Relaxed surfaces of IrBe (Pm-3m)

Miller indices refer to the conventional cell with roughly a = 2.8 Å. A slab's termination, or an adsorbate's site, needn't be the most stable one. Unless it was free, the lattice is the bulk crystal's, which may come from another functional.

A (310) slab (15 Be and 15 Ir atoms), relaxed in r2SCAN:
30
Lattice="2.7844 0 0 0 8.8049 0 0 0 26.6469" pbc="T T F"
Ir 0 8.79 7.304
Be 1.392 4.631 7.463
Ir 0 6.306 8.026
Be 1.392 1.718 8.134
Ir 0 3.504 8.817
Be 1.392 8.011 9.061
Be 1.392 5.292 9.727
Ir 0 0.937 9.862
Be 1.392 2.692 10.68
Ir 0 7.036 10.725
Ir 0 4.423 11.548
Be 1.392 0 11.587
Ir 0 1.786 12.437
Be 1.392 6.153 12.477
Be 1.392 3.522 13.323
Ir 0 7.924 13.323
Be 1.392 0.891 14.17
Ir 0 5.258 14.21
Ir 0 2.621 15.099
Be 1.392 7.044 15.06
Ir 0 0.008 15.921
Be 1.392 4.352 15.967
Ir 0 6.107 16.785
Be 1.392 1.752 16.92
Be 1.392 7.837 17.586
Ir 0 3.54 17.83
Be 1.392 5.325 18.513
Ir 0 0.738 18.621
Be 1.392 2.413 19.184
Ir 0 7.059 19.343

A (110) slab (8 Be and 8 Ir atoms), relaxed in r2SCAN:
16
Lattice="2.7844 0 0 0 3.9377 0 0 0 28.1019" pbc="T T F"
Ir 0 0 7.182
Be 1.392 1.969 7.235
Be 1.392 0 9.118
Ir 0 1.969 9.149
Ir 0 0 11.087
Be 1.392 1.969 11.11
Be 1.392 0 13.061
Ir 0 1.969 13.064
Ir 0 0 15.038
Be 1.392 1.969 15.041
Be 1.392 0 16.992
Ir 0 1.969 17.015
Ir 0 0 18.953
Be 1.392 1.969 18.984
Be 1.392 0 20.866
Ir 0 1.969 20.92

A (311) slab (30 Be and 30 Ir atoms), relaxed in r2SCAN:
60
Lattice="6.8203 0 0 -2.2734 7.5401 0 0 0 26.9128" pbc="T T F"
Ir 4.391 7.507 7.377
Be 2.172 0.645 7.739
Be 1.34 4.507 7.862
Ir 4.581 1.33 8.088
Ir 3.501 5.193 8.081
Be 0.144 2.062 8.53
Be -1.018 5.924 8.543
Ir 2.411 2.738 8.711
Ir 1.192 6.554 8.751
Be 4.585 3.435 9.286
Be 3.448 7.201 9.412
Ir 0.002 4.121 9.598
Ir 1.185 0.364 9.731
Be 2.287 4.798 10.096
Be 3.447 1.039 10.151
Ir 5.725 1.752 10.535
Ir 4.585 5.475 10.557
Be 1.171 2.436 10.88
Be 0.04 6.164 10.885
Ir 3.42 3.094 11.36
Ir 2.274 6.852 11.401
Be -1.132 3.769 11.811
Be 4.529 7.533 11.805
Ir 2.282 0.685 12.19
Ir 1.152 4.46 12.186
Be 4.556 1.379 12.619
Be 3.426 5.142 12.648
Ir 0.012 2.054 13.019
Ir -1.123 5.834 13.026
Be 2.282 2.746 13.431
Be 1.128 6.508 13.481
Ir 4.533 3.419 13.887
Ir 3.398 7.199 13.894
Be 1.128 0.334 14.294
Be -0.015 4.112 14.265
Ir 3.402 1.029 14.723
Ir 2.258 4.793 14.727
Be 5.702 1.72 15.108
Be 4.542 5.484 15.101
Ir 1.136 2.402 15.512
Ir -0.01 6.16 15.553
Be 3.37 3.09 16.028
Be 2.239 6.818 16.033
Ir 5.646 3.779 16.356
Ir 4.505 7.502 16.378
Be 2.237 0.675 16.761
Be 1.124 4.455 16.817
Ir 4.498 1.349 17.182
Ir 3.408 5.132 17.314
Be -0.037 2.053 17.501
Be -1.175 5.818 17.627
Ir 2.218 2.7 18.162
Ir 1 6.515 18.202
Be 4.428 3.33 18.37
Be 3.266 7.192 18.383
Ir 1.103 0.384 18.825
Ir -0.091 4.061 18.832
Be 2.07 4.747 19.051
Be 3.511 1.068 19.174
Ir 5.84 1.747 19.536

A (210) slab (26 Be and 26 Ir atoms), relaxed in r2SCAN:
52
Lattice="2.7844 0 0 0 12.4521 0 0 0 30.5077" pbc="T T F"
Ir 0 0.056 7.321
Be 1.392 1.861 7.918
Be 1.392 8.385 8.056
Ir 0 3.74 8.446
Ir 0 10.124 8.37
Be 1.392 5.591 9.088
Be 1.392 11.955 9.149
Ir 0 7.438 9.548
Ir 0 1.308 9.734
Be 1.392 9.341 10.191
Be 1.392 3.172 10.313
Ir 0 5.009 10.914
Ir 0 11.216 10.921
Be 1.392 6.865 11.495
Be 1.392 0.615 11.56
Ir 0 8.728 12.094
Ir 0 2.497 12.169
Be 1.392 4.357 12.783
Be 1.392 10.582 12.773
Ir 0 6.222 13.368
Ir 0 12.45 13.398
Be 1.392 1.865 14.038
Be 1.392 8.097 13.97
Ir 0 9.947 14.614
Ir 0 3.739 14.658
Be 1.392 5.603 15.254
Be 1.392 11.829 15.254
Ir 0 1.26 15.893
Ir 0 7.468 15.85
Be 1.392 3.11 16.538
Be 1.392 9.341 16.47
Ir 0 4.985 17.14
Ir 0 11.209 17.11
Be 1.392 0.625 17.734
Be 1.392 6.85 17.724
Ir 0 8.71 18.338
Ir 0 2.479 18.414
Be 1.392 10.592 18.948
Be 1.392 4.342 19.012
Ir 0 6.198 19.594
Ir 0 12.443 19.587
Be 1.392 8.034 20.194
Be 1.392 1.866 20.316
Ir 0 9.899 20.773
Ir 0 3.769 20.96
Be 1.392 5.616 21.42
Be 1.392 11.704 21.359
Ir 0 1.083 22.138
Ir 0 7.467 22.062
Be 1.392 2.822 22.452
Be 1.392 9.346 22.59
Ir 0 11.151 23.186

A (320) slab (30 Be and 30 Ir atoms), relaxed in r2SCAN:
60
Lattice="2.7844 0 0 0 20.0784 0 0 0 25.9037" pbc="T T F"
Ir 0 0.025 7.328
Be 1.392 1.927 7.673
Be 1.392 12.291 7.794
Ir 0 3.855 7.946
Ir 0 14.061 7.975
Be 1.392 5.745 8.381
Be 1.392 15.979 8.461
Ir 0 7.67 8.707
Ir 0 17.836 8.664
Be 1.392 9.637 9.119
Be 1.392 19.756 9.203
Ir 0 11.55 9.4
Ir 0 1.577 9.536
Be 1.392 3.522 9.845
Be 1.392 13.532 9.843
Ir 0 5.42 10.279
Ir 0 15.491 10.293
Be 1.392 7.36 10.629
Be 1.392 17.392 10.601
Ir 0 9.295 10.987
Ir 0 19.318 11.064
Be 1.392 1.165 11.45
Be 1.392 11.208 11.407
Ir 0 3.111 11.781
Ir 0 13.149 11.785
Be 1.392 5.038 12.199
Be 1.392 15.082 12.208
Ir 0 6.956 12.558
Ir 0 17.007 12.578
Be 1.392 8.882 12.902
Be 1.392 18.919 13.002
Ir 0 0.766 13.346
Ir 0 10.794 13.326
Be 1.392 2.684 13.704
Be 1.392 12.718 13.696
Ir 0 4.612 14.123
Ir 0 14.651 14.119
Be 1.392 6.558 14.454
Be 1.392 16.593 14.497
Ir 0 8.483 14.84
Ir 0 18.506 14.917
Be 1.392 0.362 15.275
Be 1.392 10.409 15.303
Ir 0 2.303 15.625
Ir 0 12.31 15.611
Be 1.392 4.201 16.058
Be 1.392 14.269 16.061
Ir 0 6.146 16.368
Ir 0 16.251 16.504
Be 1.392 8.045 16.701
Be 1.392 18.163 16.784
Ir 0 0.052 17.197
Ir 0 9.965 17.24
Be 1.392 11.821 17.443
Be 1.392 1.978 17.522
Ir 0 13.74 17.929
Ir 0 3.867 17.958
Be 1.392 15.509 18.109
Be 1.392 5.795 18.23
Ir 0 7.698 18.576

A (320) slab (15 Be and 15 Ir atoms), relaxed in r2SCAN with the first 12 atoms held:
30
Lattice="2.7844 0 0 0 10.0392 0 0 0 25.5175" pbc="T T F"
Be 1.392 7.336 10.635
Ir 0 9.267 11.021
Be 1.392 1.158 11.407
Ir 0 3.089 11.793
Be 1.392 5.02 12.18
Ir 0 6.95 12.566
Be 1.392 8.881 12.952
Ir 0 0.772 13.338
Be 1.392 2.703 13.724
Ir 0 4.633 14.11
Be 1.392 6.564 14.496
Ir 0 8.495 14.882
Ir 0 10.038 7.301
Be 1.392 1.91 7.658
Ir 0 3.86 7.961
Be 1.392 5.839 8.41
Ir 0 7.755 8.653
Be 1.392 9.702 9.16
Ir 0 1.579 9.521
Be 1.392 3.51 9.873
Ir 0 5.433 10.253
Be 1.392 0.385 15.264
Ir 0 2.316 15.603
Be 1.392 4.265 16.06
Ir 0 6.251 16.508
Be 1.392 8.125 16.76
Ir 0 0.02 17.177
Be 1.392 1.873 17.498
Ir 0 3.737 17.935
Be 1.392 5.516 18.11

A (210) slab (13 Be and 13 Ir atoms), relaxed in r2SCAN with the first 12 atoms held:
26
Lattice="2.7844 0 0 0 6.226 0 0 0 29.8851" pbc="T T F"
Ir 0 0 11.518
Be 1.392 1.868 12.141
Ir 0 3.736 12.763
Be 1.392 5.603 13.386
Ir 0 1.245 14.009
Be 1.392 3.113 14.631
Ir 0 4.981 15.254
Be 1.392 0.623 15.876
Ir 0 2.49 16.499
Be 1.392 4.358 17.122
Ir 0 0 17.744
Be 1.392 1.868 18.367
Be 1.392 5.853 7.432
Ir 0 1.357 7.845
Be 1.392 3.175 8.492
Ir 0 4.959 8.962
Be 1.392 0.641 9.651
Ir 0 2.516 10.308
Be 1.392 4.365 10.901
Ir 0 3.731 18.97
Be 1.392 5.568 19.657
Ir 0 1.19 20.209
Be 1.392 3.061 20.763
Ir 0 4.905 21.524
Be 1.392 0.558 21.965
Ir 0 2.478 22.563

A (211) slab (28 Be and 28 Ir atoms), relaxed in r2SCAN:
56
Lattice="4.8227 0 0 0 7.8754 0 0 0 30.234" pbc="T T F"
Ir 4.754 0 7.31
Be 2.28 0 7.371
Ir 3.222 1.936 8.331
Ir 3.222 5.94 8.331
Be 0.842 1.905 8.393
Be 0.842 5.971 8.393
Ir 1.719 3.938 9.26
Be 4.152 3.938 9.425
Ir 1.634 0 9.529
Be 4.05 0 9.496
Ir 0.016 1.976 10.577
Be 2.406 1.988 10.59
Ir 0.016 5.899 10.577
Be 2.406 5.887 10.59
Be 0.856 3.938 11.613
Be 0.801 0 11.744
Ir 3.222 0 11.729
Ir 3.247 3.938 11.686
Ir 1.597 1.979 12.838
Ir 1.597 5.896 12.838
Be 4.01 1.967 12.853
Be 4.01 5.909 12.853
Be 2.4 0 13.983
Ir 4.812 0 13.989
Be 2.4 3.938 13.981
Ir 4.811 3.938 13.964
Be 0.804 1.982 15.117
Ir 3.215 1.969 15.117
Be 0.804 5.893 15.117
Ir 3.215 5.907 15.117
Ir 1.618 0 16.245
Be 4.031 0 16.251
Ir 1.619 3.938 16.27
Be 4.03 3.938 16.253
Ir 0.01 1.979 17.396
Be 2.42 1.967 17.381
Ir 0.01 5.896 17.396
Be 2.42 5.909 17.381
Be 0.806 0 18.49
Ir 3.208 0 18.505
Ir 3.183 3.938 18.548
Be 0.751 3.938 18.621
Be 4.024 1.988 19.644
Be 4.024 5.887 19.644
Ir 1.592 1.976 19.657
Ir 1.592 5.899 19.657
Be 2.38 0 20.738
Ir 4.797 0 20.705
Be 2.278 3.938 20.809
Ir 4.711 3.938 20.974
Be 0.766 1.905 21.841
Be 0.766 5.971 21.841
Ir 3.208 1.936 21.903
Ir 3.208 5.94 21.903
Ir 1.677 0 22.924
Be 4.151 0 22.863

A (211) slab (14 Be and 14 Ir atoms), relaxed in r2SCAN:
28
Lattice="3.9377 0 0 0 4.8227 0 0 0 29.0973" pbc="T T F"
Be 0 2.305 7.343
Ir 0 4.782 7.28
Ir 1.969 3.299 8.198
Be 1.969 0.941 8.319
Ir 0 1.629 9.462
Be 0 4.016 9.482
Be 1.969 2.443 10.515
Ir 1.969 0.017 10.575
Be 0 0.796 11.731
Ir 0 3.211 11.704
Ir 1.969 1.598 12.829
Be 1.969 4.018 12.843
Be 0 2.397 13.984
Ir 0 4.818 13.992
Be 1.969 0.818 15.113
Ir 1.969 3.22 15.105
Ir 0 1.617 16.269
Be 0 4.02 16.255
Ir 1.969 0.004 17.393
Be 1.969 2.419 17.366
Ir 0 3.198 18.522
Be 0 0.772 18.582
Ir 1.969 1.586 19.636
Be 1.969 4.022 19.616
Be 0 2.274 20.778
Ir 0 4.739 20.9
Be 1.969 0.91 21.754
Ir 1.969 3.256 21.817

A (100) slab (12 Be and 12 Ir atoms), relaxed in r2SCAN:
24
Lattice="2.7844 0 0 0 5.5687 0 0 0 31.0262" pbc="T T F"
Be 1.392 4.177 7.635
Ir 0 0.106 8.591
Ir 0 2.678 8.591
Be 1.392 4.177 9.888
Be 1.392 1.392 10.103
Ir 0 2.81 11.353
Ir 0 5.543 11.353
Be 1.392 1.392 12.717
Be 1.392 4.177 12.764
Ir 0 0.007 14.114
Ir 0 2.778 14.114
Be 1.392 1.392 15.519
Be 1.392 4.177 15.508
Ir 0 2.791 16.912
Ir 0 5.562 16.912
Be 1.392 1.392 18.262
Be 1.392 4.177 18.309
Ir 0 0.026 19.673
Ir 0 2.759 19.673
Be 1.392 4.177 20.923
Be 1.392 1.392 21.138
Ir 0 2.89 22.435
Ir 0 5.463 22.435
Be 1.392 1.392 23.391

A (221) slab (30 Be and 30 Ir atoms), relaxed in r2SCAN:
60
Lattice="6.226 0 0 -2.4904 7.4712 0 0 0 28.2418" pbc="T T F"
Ir 0.095 0.045 7.366
Be 0.688 2.315 7.838
Be -0.555 6.049 7.843
Ir 2.483 0.846 8.12
Ir 1.24 4.56 8.152
Be 3.116 3.096 8.617
Be 1.803 6.846 8.594
Ir 4.944 1.63 8.907
Ir 3.704 5.389 8.915
Be -0.682 3.92 9.417
Be 0.676 0.214 9.552
Ir 1.228 2.507 10.005
Ir -0.012 6.194 10.007
Be 3.094 1.039 10.419
Be 1.889 4.77 10.423
Ir 3.748 3.319 10.839
Ir 2.479 7.057 10.871
Be 5.574 1.86 11.285
Be 4.329 5.589 11.297
Ir 1.234 0.417 11.808
Ir -0.011 4.138 11.781
Be 1.895 2.706 12.298
Be 0.623 6.436 12.303
Ir 3.751 1.242 12.715
Ir 2.496 4.992 12.719
Be 4.342 3.524 13.193
Be 3.108 7.261 13.209
Ir 0.005 2.082 13.642
Ir -1.246 5.805 13.656
Be 1.868 0.623 14.121
Be 0.623 4.358 14.121
Ir 2.491 2.912 14.586
Ir 1.24 6.635 14.6
Be 4.364 1.455 15.033
Be 3.129 5.192 15.049
Ir 6.21 0.003 15.526
Ir 4.975 3.724 15.523
Be 0.622 2.28 15.939
Be -0.65 6.011 15.943
Ir 2.502 0.828 16.434
Ir 1.256 4.579 16.46
Be 3.142 3.127 16.945
Be 1.898 6.856 16.957
Ir 4.992 1.66 17.371
Ir 3.723 5.397 17.403
Be 0.642 0.206 17.822
Be -0.644 3.946 17.819
Ir 1.257 2.523 18.235
Ir 0.017 6.21 18.237
Be 3.059 1.031 18.69
Be 1.927 4.796 18.825
Ir 3.767 3.327 19.327
Ir 2.527 7.087 19.335
Be -0.557 1.87 19.647
Be -1.871 5.62 19.625
Ir 1.253 0.4 20.121
Ir 0.005 4.157 20.09
Be 1.8 2.668 20.399
Be 0.557 6.401 20.404
Ir 3.641 1.201 20.876
